Relaxed structures from a DFT study of CH3 adsorbed on Rh(111) precovered with 1.9 acac per nm²

They can include metastable forms and reference structures, such as a clean host or a free molecule. Learned potentials proposed many of the starting structures, and made any amorphous part.

A slab (C16H24O6Rh100), relaxed in rev-vdW-DF2 with the first 50 atoms held:
146
Lattice="13.4753 0 0 -6.7377 11.67 0 0 0 25" pbc="T T F"
Rh 0 1.556 6
Rh 2.695 1.556 6
Rh 5.39 1.556 6
Rh 8.085 1.556 6
Rh 10.78 1.556 6
Rh -1.347 3.89 6
Rh 1.348 3.89 6
Rh 4.043 3.89 6
Rh 6.738 3.89 6
Rh 9.433 3.89 6
Rh -2.695 6.224 6
Rh 0 6.224 6
Rh 2.695 6.224 6
Rh 5.39 6.224 6
Rh 8.085 6.224 6
Rh -4.043 8.558 6
Rh -1.347 8.558 6
Rh 1.348 8.558 6
Rh 4.043 8.558 6
Rh 6.738 8.558 6
Rh -5.39 10.892 6
Rh -2.695 10.892 6
Rh 0 10.892 6
Rh 2.695 10.892 6
Rh 5.39 10.892 6
Rh 1.348 0.778 8.2
Rh 4.043 0.778 8.2
Rh 6.738 0.778 8.2
Rh 9.433 0.778 8.2
Rh 12.128 0.778 8.2
Rh 0 3.112 8.2
Rh 2.695 3.112 8.2
Rh 5.39 3.112 8.2
Rh 8.085 3.112 8.2
Rh 10.78 3.112 8.2
Rh -1.347 5.446 8.2
Rh 1.348 5.446 8.2
Rh 4.043 5.446 8.2
Rh 6.738 5.446 8.2
Rh 9.433 5.446 8.2
Rh -2.695 7.78 8.2
Rh 0 7.78 8.2
Rh 2.695 7.78 8.2
Rh 5.39 7.78 8.2
Rh 8.085 7.78 8.2
Rh -4.043 10.114 8.2
Rh -1.347 10.114 8.2
Rh 1.348 10.114 8.2
Rh 4.043 10.114 8.2
Rh 6.738 10.114 8.2
Rh 8.085 0.005 10.35
Rh -1.337 2.333 10.342
Rh -4.039 7.007 10.347
Rh 4.04 6.996 10.348
Rh 2.693 9.33 10.348
Rh 5.387 0.006 10.35
Rh 1.355 2.324 10.417
Rh 4.042 2.333 10.357
Rh 9.464 2.328 10.408
Rh 6.748 2.353 10.361
Rh -2.695 4.666 10.358
Rh 0.005 4.69 10.392
Rh 2.716 4.672 10.416
Rh 5.394 4.661 10.372
Rh 8.085 4.655 10.392
Rh -1.34 7.005 10.372
Rh 1.344 6.998 10.358
Rh 6.74 7.009 10.382
Rh -0.02 9.328 10.365
Rh 5.378 9.309 10.409
Rh 8.077 9.337 10.366
Rh -2.685 9.364 10.426
Rh -4.062 11.656 10.38
Rh 4.046 11.662 10.355
Rh 6.73 11.657 10.357
Rh 5.429 1.542 12.54
Rh 8.098 1.526 12.514
Rh -0.014 1.623 12.542
Rh -1.353 3.926 12.509
Rh 1.355 3.902 12.522
Rh -2.721 6.211 12.505
Rh 2.741 6.201 12.547
Rh 5.408 6.216 12.498
Rh 8.1 6.223 12.514
Rh -4.045 8.538 12.507
Rh 1.331 8.59 12.54
Rh 0.016 10.895 12.509
Rh 2.679 10.9 12.502
Rh 2.639 1.526 12.554
Rh 10.812 1.553 12.594
Rh 6.755 3.872 12.576
Rh 9.454 3.882 12.632
Rh 4.006 8.535 12.594
Rh 6.725 8.534 12.596
Rh -1.353 8.579 12.596
Rh -2.708 10.926 12.594
Rh 5.348 10.869 12.561
Rh 4.056 3.866 12.707
Rh -0.001 6.236 12.708
Rh -5.435 10.863 12.662
O 3.593 0.691 14.272
O 12.323 1.234 14.274
O 2.99 7.464 14.275
C 4.679 1.532 14.492
C 1.705 7.942 14.495
C 5.778 11.549 14.508
O 6.43 3.927 14.605
C 0.727 6.822 14.649
O -1.255 8.201 14.616
O 6.933 8.816 14.62
C -6.247 11.206 14.638
C 4.232 2.951 14.662
C 9.47 3.615 14.701
C -0.681 7.034 14.834
C 7.698 9.865 14.836
C 5.147 4.038 14.86
H 8.836 2.757 14.969
H 1.115 0.332 15.069
H 3.246 3.06 15.136
H 10.497 3.447 15.055
H 9.04 4.532 15.128
H 1.141 5.916 15.113
H -3.946 8.759 15.165
H 2.286 9.895 15.216
H -0.798 11.611 15.232
H -2.519 5.992 15.256
H 5.193 6.159 15.265
H 3.812 11.367 15.352
C 5.658 0.971 15.502
C 1.635 9.062 15.511
H 6.561 1.594 15.557
C -1.491 6.056 15.644
H 0.604 9.426 15.605
C -4.506 9.604 15.602
H 4.842 9.907 15.565
H -3.857 10.488 15.637
C 4.83 11.004 15.553
H -1.043 5.053 15.654
C 4.753 5.237 15.68
H 3.665 5.36 15.748
H 5.178 0.95 16.5
H 1.976 8.682 16.492
H 5.139 11.378 16.547
H -4.785 9.313 16.631
H 5.17 5.103 16.693
H -1.551 6.434 16.681

A slab (C16H24O6Rh100), relaxed in rev-vdW-DF2 with the first 50 atoms held:
146
Lattice="13.4753 0 0 -6.7377 11.67 0 0 0 25" pbc="T T F"
Rh 0 1.556 6
Rh 2.695 1.556 6
Rh 5.39 1.556 6
Rh 8.085 1.556 6
Rh 10.78 1.556 6
Rh -1.347 3.89 6
Rh 1.348 3.89 6
Rh 4.043 3.89 6
Rh 6.738 3.89 6
Rh 9.433 3.89 6
Rh -2.695 6.224 6
Rh 0 6.224 6
Rh 2.695 6.224 6
Rh 5.39 6.224 6
Rh 8.085 6.224 6
Rh -4.043 8.558 6
Rh -1.347 8.558 6
Rh 1.348 8.558 6
Rh 4.043 8.558 6
Rh 6.738 8.558 6
Rh -5.39 10.892 6
Rh -2.695 10.892 6
Rh 0 10.892 6
Rh 2.695 10.892 6
Rh 5.39 10.892 6
Rh 1.348 0.778 8.2
Rh 4.043 0.778 8.2
Rh 6.738 0.778 8.2
Rh 9.433 0.778 8.2
Rh 12.128 0.778 8.2
Rh 0 3.112 8.2
Rh 2.695 3.112 8.2
Rh 5.39 3.112 8.2
Rh 8.085 3.112 8.2
Rh 10.78 3.112 8.2
Rh -1.347 5.446 8.2
Rh 1.348 5.446 8.2
Rh 4.043 5.446 8.2
Rh 6.738 5.446 8.2
Rh 9.433 5.446 8.2
Rh -2.695 7.78 8.2
Rh 0 7.78 8.2
Rh 2.695 7.78 8.2
Rh 5.39 7.78 8.2
Rh 8.085 7.78 8.2
Rh -4.043 10.114 8.2
Rh -1.347 10.114 8.2
Rh 1.348 10.114 8.2
Rh 4.043 10.114 8.2
Rh 6.738 10.114 8.2
Rh 0.001 4.67 10.348
Rh 1.353 7.005 10.35
Rh 6.743 6.998 10.348
Rh -5.384 9.335 10.347
Rh 2.694 9.337 10.341
Rh 0.029 0.006 10.41
Rh 2.706 0 10.355
Rh 10.79 0 10.358
Rh 1.338 2.329 10.378
Rh 4.048 2.34 10.368
Rh 6.729 2.313 10.365
Rh 9.451 2.318 10.384
Rh 12.127 2.326 10.366
Rh -2.696 4.679 10.377
Rh 2.721 4.658 10.383
Rh 5.393 4.668 10.359
Rh 8.084 4.654 10.353
Rh -1.357 7.008 10.372
Rh 4.06 7.027 10.426
Rh 9.424 6.973 10.404
Rh -2.691 9.331 10.353
Rh -0.027 9.33 10.405
Rh 5.398 9.347 10.354
Rh -1.354 11.668 10.427
Rh 1.349 11.651 10.395
Rh 2.679 1.593 12.498
Rh 8.104 1.571 12.511
Rh -1.339 3.91 12.504
Rh 1.345 3.914 12.518
Rh 9.435 3.881 12.51
Rh 0.022 6.211 12.504
Rh 2.685 6.228 12.523
Rh -4.059 8.546 12.529
Rh 1.323 8.528 12.506
Rh 6.74 8.586 12.49
Rh 2.654 10.863 12.526
Rh 0.009 1.57 12.594
Rh 5.398 1.579 12.583
Rh 6.755 3.881 12.553
Rh -2.719 6.207 12.591
Rh 8.046 6.218 12.588
Rh 5.387 6.314 12.556
Rh 4.011 8.593 12.609
Rh -5.356 10.888 12.596
Rh -2.705 10.941 12.551
Rh 0.012 10.903 12.62
Rh 5.418 10.884 12.555
Rh 10.787 1.559 12.704
Rh 4.048 3.915 12.704
Rh -1.359 8.547 12.705
O 6.586 5.926 14.273
O 3.545 10.042 14.262
O -3.9 10.522 14.282
C 6.371 4.573 14.5
C -3.692 9.166 14.497
C 4.625 10.887 14.501
C 10.917 0.638 14.649
O -0.354 1.621 14.614
O 5.121 1.879 14.592
O -2.462 6.451 14.613
C 4.911 4.277 14.652
C -2.24 8.854 14.659
C 0.329 11.206 14.667
C 11.825 1.735 14.83
C 4.38 2.952 14.805
C -1.732 7.525 14.838
H 7.692 0.425 14.858
H 9.93 0.751 15.119
H 4.33 5.092 15.107
H -1.658 9.653 15.132
H 0.833 10.321 15.082
H -0.658 11.384 15.115
H 2.543 1.867 15.161
H -1.678 3.876 15.176
H 0.102 6.452 15.209
H 7.783 8.704 15.172
H 8.362 4.258 15.262
H 5.767 9.278 15.348
C 7.326 3.991 15.521
C -4.653 8.545 15.485
C 5.567 10.34 15.549
C 3.107 2.718 15.579
H 7.224 2.899 15.572
C 11.404 2.947 15.623
H 2.46 3.606 15.592
C -0.472 7.292 15.634
H 9.004 7.466 15.571
H 6.51 10.902 15.566
H 10.312 3.027 15.704
H 0.167 8.184 15.676
H 7.096 4.418 16.516
H -4.51 9.022 16.473
H 5.086 10.417 16.542
H 3.377 2.452 16.617
H -1.64 2.859 16.636
H -0.763 7.011 16.662

A slab (C16H24O6Rh100), relaxed in rev-vdW-DF2 with the first 50 atoms held:
146
Lattice="13.4753 0 0 -6.7377 11.67 0 0 0 25" pbc="T T F"
Rh 0 1.556 6
Rh 2.695 1.556 6
Rh 5.39 1.556 6
Rh 8.085 1.556 6
Rh 10.78 1.556 6
Rh -1.347 3.89 6
Rh 1.348 3.89 6
Rh 4.043 3.89 6
Rh 6.738 3.89 6
Rh 9.433 3.89 6
Rh -2.695 6.224 6
Rh 0 6.224 6
Rh 2.695 6.224 6
Rh 5.39 6.224 6
Rh 8.085 6.224 6
Rh -4.043 8.558 6
Rh -1.347 8.558 6
Rh 1.348 8.558 6
Rh 4.043 8.558 6
Rh 6.738 8.558 6
Rh -5.39 10.892 6
Rh -2.695 10.892 6
Rh 0 10.892 6
Rh 2.695 10.892 6
Rh 5.39 10.892 6
Rh 1.348 0.778 8.2
Rh 4.043 0.778 8.2
Rh 6.738 0.778 8.2
Rh 9.433 0.778 8.2
Rh 12.128 0.778 8.2
Rh 0 3.112 8.2
Rh 2.695 3.112 8.2
Rh 5.39 3.112 8.2
Rh 8.085 3.112 8.2
Rh 10.78 3.112 8.2
Rh -1.347 5.446 8.2
Rh 1.348 5.446 8.2
Rh 4.043 5.446 8.2
Rh 6.738 5.446 8.2
Rh 9.433 5.446 8.2
Rh -2.695 7.78 8.2
Rh 0 7.78 8.2
Rh 2.695 7.78 8.2
Rh 5.39 7.78 8.2
Rh 8.085 7.78 8.2
Rh -4.043 10.114 8.2
Rh -1.347 10.114 8.2
Rh 1.348 10.114 8.2
Rh 4.043 10.114 8.2
Rh 6.738 10.114 8.2
Rh 9.43 2.345 10.346
Rh -0.006 4.66 10.347
Rh -4.034 7.001 10.35
Rh 5.395 9.342 10.348
Rh 0.012 0.016 10.362
Rh 2.719 0.012 10.415
Rh 5.375 0.017 10.418
Rh 8.076 0.016 10.375
Rh 10.781 0.021 10.369
Rh 1.349 2.328 10.355
Rh 4.043 2.318 10.42
Rh 6.731 2.344 10.36
Rh 12.116 2.33 10.382
Rh 2.685 4.649 10.369
Rh -2.696 4.669 10.404
Rh 5.395 4.655 10.379
Rh 8.082 4.683 10.388
Rh -1.336 6.994 10.382
Rh 1.328 6.991 10.369
Rh 4.051 6.991 10.355
Rh 6.749 6.984 10.376
Rh -5.37 9.336 10.367
Rh -2.687 9.341 10.355
Rh -0.013 9.34 10.361
Rh 2.705 9.328 10.374
Rh -1.387 3.88 12.529
Rh 4.033 3.919 12.517
Rh 9.438 3.926 12.524
Rh -2.678 6.203 12.526
Rh 2.693 6.239 12.491
Rh 1.345 8.565 12.519
Rh 6.73 8.6 12.479
Rh 2.697 10.846 12.507
Rh -5.404 10.885 12.51
Rh 0.02 10.887 12.514
Rh 5.388 10.894 12.512
Rh 0.003 1.518 12.579
Rh 8.119 1.522 12.58
Rh 10.754 1.524 12.611
Rh 2.672 1.566 12.629
Rh 5.402 1.573 12.631
Rh 1.36 3.942 12.582
Rh 6.697 3.917 12.598
Rh 0.027 6.22 12.617
Rh 5.364 6.255 12.599
Rh 8.077 6.26 12.621
Rh -4.087 8.552 12.583
Rh -1.318 8.585 12.58
Rh 4.034 8.556 12.583
Rh -2.69 10.878 12.633
C 8.09 2.807 14.384
C 0.222 3.256 14.369
C 4.899 7.333 14.379
C -2.967 7.927 14.382
H -0.874 3.409 14.548
H -2.567 6.893 14.55
H 4.31 8.312 14.5
C 8.797 1.535 14.643
O 1.983 1.584 14.57
O 10.131 1.562 14.584
C 0.679 1.868 14.632
O 5.763 2.122 14.576
H 8.769 3.68 14.56
C 0.974 4.498 14.65
O 0.298 5.647 14.588
O 8.381 6.829 14.599
C -1.969 8.997 14.636
O -2.347 10.276 14.568
C 6.662 3.103 14.653
C -4.417 7.978 14.658
H 5.872 7.523 14.859
H 4.314 6.608 14.963
H 7.429 9.216 15.318
H 1.907 11.171 15.302
H 2.749 5.389 15.447
H 7.123 0.444 15.495
H 12.285 1.228 15.545
H 2.754 3.586 15.5
H -0.019 9.397 15.455
H -4.429 9.964 15.535
H -6.655 11.639 15.45
C 8.217 0.484 15.556
C -0.111 1.038 15.617
C 2.139 4.488 15.606
H 5.306 4.504 15.557
H 7.02 5.043 15.574
H -0.504 7.673 15.551
C -0.861 8.71 15.622
C -4.994 9.024 15.578
C 6.349 4.178 15.669
H 8.515 0.723 16.593
H 0.231 1.292 16.638
H 1.743 4.532 16.637
H -4.968 8.63 16.61
H -1.249 8.886 16.643
H 6.465 3.745 16.68
